Relaxed structures: amorphous Fe68Si18B14

A learned potential made each cell by melting and quenching, and DFT then relaxed it at 0 K.

A cell of the glass, with its volume free (14 B, 68 Fe and 18 Si atoms), relaxed in r2SCAN:
100
Lattice="10.2839 0 0 0 10.2839 0 0 0 10.2839" pbc="T T T"
Fe 6.984 9.02 0.031
Fe 9.937 2.01 0.174
Fe 1.506 3.576 0.285
Fe 3.114 9.033 0.385
Fe 7.65 1.022 0.531
Fe 9.52 7.544 0.503
Fe 9.572 4.836 0.579
Fe 5.247 4.362 0.75
Fe 4.997 0.242 0.911
Fe 1.59 5.789 1.213
Fe 0.418 9.972 1.217
Fe 3.603 2.297 1.324
B 3.206 4.372 1.282
B 7.278 4.419 1.345
Si 5.252 8.224 1.257
B 8.574 9.419 1.299
B 6.294 5.936 1.636
Fe 4.041 6.239 1.788
Fe 7.49 7.661 1.843
Fe 6.266 2.439 1.956
Fe 1.569 7.968 2.06
Si 0.877 1.933 2.159
Fe 8.535 3.095 2.231
B 10.229 6.403 2.22
Fe 2.581 0.239 2.367
Fe 8.908 0.792 2.591
Fe 6.774 9.838 2.62
Fe 8.349 5.734 2.686
Fe 0.222 4.226 2.788
Fe 9.592 8.422 2.973
Si 4.8 1.024 3.147
Fe 4.104 8.925 3.081
Si 4.31 3.549 3.155
Fe 6.409 4.48 3.355
Fe 2.403 4.862 3.368
Fe 5.778 7.1 3.414
Fe 2.439 2.166 3.906
Si 3.357 6.925 3.862
Fe 0.663 0.294 4.038
Fe 7.041 2.114 4.25
Fe 9.772 2.324 4.34
Fe 1.801 8.547 4.336
Fe 10.253 6.278 4.36
Si 7.67 8.198 4.377
Si 3.321 0.128 4.837
B 0.766 4.155 4.763
Fe 8.585 4.281 4.818
Fe 5.776 9.889 4.807
Fe 8.258 0.189 4.864
Fe 4.64 5.273 4.923
Si 6.939 6.003 5.128
Fe 4.72 2.171 5.326
Si 2.798 3.716 5.488
Fe 2.055 6.027 5.539
Fe 9.896 8.719 5.456
B 9.934 0.757 5.929
Fe 3.676 8.195 6.035
Fe 6.322 3.922 6.111
B 6.557 1.05 6.232
Fe 0.74 2.546 6.309
Fe 1.555 10.179 6.318
B 1.533 8.084 6.424
B 0.21 6.91 6.516
Fe 8.392 7.149 6.524
Fe 10.247 4.877 6.566
Si 6.436 8.707 6.736
Fe 8.349 2.235 6.764
Fe 4.654 0.06 6.855
Fe 4.051 4.512 7.185
Fe 8.487 10.001 7.215
Fe 2.852 1.768 7.262
Fe 6.285 6.372 7.429
Si 8.058 4.67 7.531
Fe 5.432 2.332 7.673
Fe 1.789 6.48 7.848
Si 1.848 4.158 7.879
Si 4.039 6.825 7.922
Fe 0.087 8.476 7.987
Fe 0.277 0.9 8.072
Fe 2.545 9.078 8.207
Fe 9.67 6.206 8.546
Fe 6.696 0.53 8.567
Fe 9.867 3.49 8.618
Si 7.962 7.906 8.652
B 8.641 1.467 8.829
Si 5.747 4.477 8.764
Fe 5.149 8.719 8.772
B 1.405 2.379 8.864
Si 4.099 0.579 9.029
Fe 3.552 3.109 9.268
B 0.942 5.325 9.524
B 0.961 9.649 9.518
Fe 9.142 9.853 9.579
Fe 3.143 5.473 9.675
Fe 7.672 3.256 9.771
Fe 5.327 6.616 9.901
Si 1.436 7.519 9.853
Si 5.597 2.194 10.043
Fe 7.562 5.814 10.05
Fe 2.082 0.962 10.167

A cell of the glass, with its volume free (14 B, 68 Fe and 18 Si atoms), relaxed in r2SCAN:
100
Lattice="10.2687 0 0 0 10.2687 0 0 0 10.2687" pbc="T T T"
Si 0.053 3.005 0.048
Fe 0.856 0.855 0.063
Fe 4.76 0.671 0.194
B 9.109 1.147 0.241
Fe 5.428 4.318 0.397
Fe 4.05 7.805 0.398
Fe 1.084 4.966 0.457
B 5.985 2.249 0.577
Fe 7.779 8.19 1.047
Fe 7.332 0.649 1.075
Fe 7.51 5.473 1.104
Fe 1.842 7.252 1.225
B 1.43 9.395 1.193
Si 2.904 1.347 1.384
Fe 9.724 6.714 1.351
Si 5.7 9.225 1.407
Fe 9.644 9.755 1.559
Fe 4.387 2.95 2.05
Fe 9.453 4.315 2.044
Fe 3.266 5.213 2.014
Fe 5.506 6.918 1.974
Fe 9.496 1.951 2.108
Fe 7.12 3.033 2.139
Fe 3.321 9.402 2.052
Fe 1.64 3.229 2.409
B 0.976 5.385 2.535
Fe 5.459 0.936 2.734
Si 5.738 4.779 2.712
Fe 1.355 0.582 2.831
B 9.079 8.195 2.815
B 7.553 1.31 3.12
Si 3.412 7.297 3.18
Fe 0.893 8.513 3.204
Fe 7.393 9.494 3.164
Fe 7.472 7.007 3.281
Fe 5.134 8.772 3.652
Si 9.51 0.35 3.938
Fe 9.908 6.496 3.865
Fe 3.428 1.586 4.04
Fe 7.764 4.767 3.98
B 0.595 2.134 4.088
Si 3.732 3.99 4.099
Fe 8.655 2.627 4.273
Fe 6.004 2.769 4.29
Fe 0.277 4.161 4.346
Fe 2.081 5.801 4.338
Si 2.877 9.443 4.447
Fe 5.592 6.059 4.634
Fe 8.874 8.6 4.945
Fe 7.266 0.744 5.17
Fe 1.218 0.514 5.336
Fe 6.518 8.278 5.443
Fe 2.143 3.146 5.624
Si 8.019 6.525 5.601
Fe 4.104 7.589 5.631
Fe 4.938 10.26 5.587
Fe 0.843 8.443 5.775
Si 8.784 4.222 6.069
Fe 10.022 2.2 6.19
Fe 3.877 5.089 6.2
Fe 4.764 2.654 6.34
Fe 0.05 6.089 6.335
Si 6.213 4.549 6.398
Si 9.298 0.008 6.557
B 0.603 4.073 6.589
Si 2.967 1.219 6.657
Si 2.225 6.761 6.752
B 6.043 1.211 6.974
Fe 2.901 9.129 6.979
B 5.227 8.631 7.121
Fe 7.439 2.654 7.171
Fe 7.103 9.692 7.25
Fe 6.42 6.817 7.421
Fe 9.275 8.086 7.53
B 8.626 6.026 7.61
B 3.316 3.315 7.677
Fe 0.923 0.073 7.917
Fe 4.678 0.142 8.046
Fe 1.999 4.836 7.953
B 1.2 8.279 8.009
Fe 1.303 2.573 8.114
Fe 9.598 4.181 8.302
Fe 4.053 7.3 8.254
Fe 4.665 4.864 8.389
Fe 9.233 1.634 8.503
Fe 7.21 4.746 8.66
Fe 5.178 2.618 8.813
Fe 0.355 6.38 8.924
Si 6.823 0.978 9.042
Si 2.885 1.172 9.112
Fe 6.077 8.807 9.297
Fe 8.603 9.7 9.328
Fe 8.269 6.962 9.409
Fe 2.557 9.164 9.602
Si 5.939 6.491 9.822
Si 3.078 5.782 9.917
Fe 0.247 8.54 9.891
Fe 2.982 3.356 10.079
Fe 7.898 3.022 10.158
B 9.212 5.035 10.23

A cell of the glass, with its volume free (14 B, 68 Fe and 18 Si atoms), relaxed in r2SCAN:
100
Lattice="10.295 0 0 0 10.295 0 0 0 10.295" pbc="T T T"
Fe 2.804 6.364 0
Fe 4.908 2.033 0.05
Fe 1.318 4.359 0.073
Fe 8.321 4.169 0.308
Si 8.867 8.12 0.301
Si 0.007 2.587 0.523
Fe 3.263 10.159 0.666
Fe 5.901 4.438 0.835
Fe 0.923 8.023 0.753
Si 5.772 10.192 0.902
Fe 2.432 2.32 0.967
B 3.182 8.182 0.991
Fe 0.725 0.421 1.088
Fe 8.235 10.242 1.147
B 1.053 6.008 1.275
Fe 9.212 6.274 1.614
Fe 6.672 2.27 1.725
Fe 4.756 6.469 1.685
Fe 6.878 8.152 1.789
B 7.041 5.859 1.89
B 2.459 6.986 1.995
Si 4.32 3.208 2.18
Fe 2.676 4.899 2.213
Fe 0.209 4.254 2.298
B 2.38 0.756 2.369
Fe 9.228 1.695 2.383
Fe 4.398 0.932 2.569
Fe 4.607 8.797 2.666
Fe 2.088 9.017 2.661
Fe 8.052 4.247 2.843
Fe 9.545 8.96 2.754
Fe 6.839 0.262 3.102
Fe 0.79 6.828 3.235
Fe 5.692 4.656 3.343
Fe 8.092 6.984 3.448
Fe 2.187 2.538 3.548
Si 0.689 0.58 3.551
Si 5.738 6.991 3.92
Si 7.67 2.236 3.986
Fe 3.314 6.698 3.974
Si 1.435 4.774 4.283
Fe 3.014 0.199 4.442
Fe 10.036 2.891 4.397
Fe 5.183 2.23 4.455
Fe 9.405 5.4 4.459
B 7.201 5.481 4.501
Fe 3.683 4.061 4.631
Fe 7.144 8.8 4.638
Fe 9.053 0.188 4.885
Fe 1.291 8.923 4.936
Si 5.259 10.119 4.87
Si 9.478 7.948 5.017
Fe 7.675 3.896 5.573
Si 2.932 2.082 5.831
Fe 0.916 6.599 5.761
Fe 4.661 7.932 5.832
Fe 0.855 1.052 5.872
Fe 5.426 5.432 5.886
Fe 7.058 1.141 5.972
Si 3.024 5.71 6.111
Fe 7.517 6.83 6.065
Fe 1.302 3.643 6.385
B 8.312 9.035 6.396
Si 9.403 2.405 6.611
Si 5.784 3.142 6.678
Fe 4.646 1.076 6.84
Fe 9.633 4.964 6.815
Si 2.408 7.882 6.941
Fe 0.241 9.073 7.126
Fe 6.353 9.308 7.088
Fe 2.548 10.214 7.244
Fe 3.679 3.832 7.337
B 0.162 6.826 7.639
Fe 8.652 0.337 7.657
B 4.326 8.483 7.937
Fe 7.752 3.109 8
Fe 1.707 5.481 8.095
Fe 3.946 6.387 8.139
Fe 6.135 7.1 8.081
Fe 8.622 7.818 8.121
Si 7.953 5.46 8.264
Fe 0.735 1.551 8.389
Si 6.533 1.153 8.453
B 1.896 3.442 8.503
Si 3.178 1.812 8.717
Fe 10.027 3.712 8.712
Fe 5.856 4.516 8.682
B 0.398 7.919 8.972
Fe 4.678 10.211 8.959
Fe 2.456 8.549 9.174
Fe 7.165 9.29 9.445
B 1.832 0.222 9.455
Fe 9.992 9.814 9.455
Fe 10.005 6.099 9.645
Fe 8.486 1.611 9.82
Fe 3.681 4.15 9.788
B 6.767 2.918 9.888
B 4.988 5.964 9.899
Fe 4.88 8.089 10.093
Fe 7.108 6.511 10.225

A cell of the glass, with its volume free (14 B, 68 Fe and 18 Si atoms), relaxed in r2SCAN:
100
Lattice="10.2912 0 0 0 10.2912 0 0 0 10.2912" pbc="T T T"
B 0.152 0.285 0.259
Fe 0.088 8.239 0.26
B 8.934 9.751 0.526
Fe 7.666 7.901 0.917
Fe 7.029 0.069 1.029
Fe 2.953 1.744 0.982
Fe 1.195 6.03 1.038
B 0.805 1.686 1.125
Fe 9.729 3.332 1.075
Si 6.201 5.958 1.245
B 3.551 9.898 1.215
Fe 3.842 6.105 1.371
Fe 5.203 8.453 1.476
Si 7.327 2.523 1.693
Fe 5.053 3.795 1.748
Fe 2.58 8.134 1.672
Fe 9.271 1.092 1.935
Fe 2.485 4.11 1.988
Fe 5.182 1.174 2.073
Fe 1.302 10.136 2.055
Fe 9.58 6.631 2.22
Fe 7.941 4.832 2.278
B 0.702 8.122 2.44
Fe 8.982 9.13 2.557
Si 0.329 4.56 2.789
Fe 0.972 2.3 2.986
Fe 3.652 10.063 3.196
Fe 5.602 6.064 3.404
Fe 1.831 6.381 3.402
Fe 3.327 2.321 3.541
Fe 7.703 7.335 3.517
Si 4.075 7.763 3.466
Fe 7.449 0.934 3.579
Fe 6.152 9.227 3.582
Fe 8.93 3.046 3.733
B 1.922 0.697 3.834
Si 3.88 4.641 3.805
Fe 6.146 3.24 3.879
Fe 10.202 0.202 4.21
Si 10.052 7.8 4.327
Fe 1.971 8.729 4.264
Fe 9.599 5.537 4.499
Si 7.332 5.321 4.597
Fe 5.063 1.079 4.665
Fe 1.702 4.312 4.81
Fe 8.302 9.325 5.124
Fe 3.421 6.608 5.316
Fe 1.002 2.025 5.405
Fe 2.76 0.421 5.628
Fe 6.191 7.565 5.631
Fe 4.381 9.057 5.565
Fe 8.413 1.748 5.669
Fe 5.29 5.01 5.763
Fe 3.671 3.038 5.881
Si 9.988 3.874 5.997
Si 5.984 2.605 6.143
Fe 8.601 7.019 6.079
Fe 6.439 0.066 6.218
B 10.019 0.471 6.281
Fe 1.007 6.459 6.293
B 2.47 8.432 6.263
Fe 0.461 8.899 6.267
Fe 7.711 4.043 6.377
B 7.548 8.551 7.044
Si 3.242 5.058 7.05
Si 2.219 1.789 7.425
Si 6.833 6.069 7.409
Si 4.037 7.387 7.419
Fe 9.895 2.076 7.541
Si 8.318 0.289 7.559
Fe 4.81 1.308 7.724
Fe 1.341 3.989 7.694
Fe 9.165 5.341 7.716
Fe 3.242 9.785 7.815
Fe 5.715 8.908 7.927
Fe 7.229 2.333 8.066
Fe 5.48 4.182 8.068
Si 9.598 7.754 8.055
Fe 1.725 8.041 8.226
Fe 0.104 10.055 8.479
Fe 0.761 6.043 8.982
B 6.555 0.447 9.094
Fe 3.522 3.218 9.123
Si 9.418 3.613 9.15
B 3.042 1.149 9.19
Fe 7.952 9.042 9.152
Fe 3.284 5.717 9.314
Fe 1.067 1.909 9.47
Fe 5.865 6.737 9.456
Fe 3.957 8.177 9.707
Fe 8.558 1.403 9.837
Fe 4.674 0.191 9.951
B 6.105 8.917 9.952
Fe 2.065 9.789 10.029
Fe 5.759 2.363 10.063
Si 1.525 4.061 10.103
B 5.082 4.695 10.08
B 2.082 7.404 10.127
Fe 7.299 4.256 10.153
Si 8.963 6.022 10.239
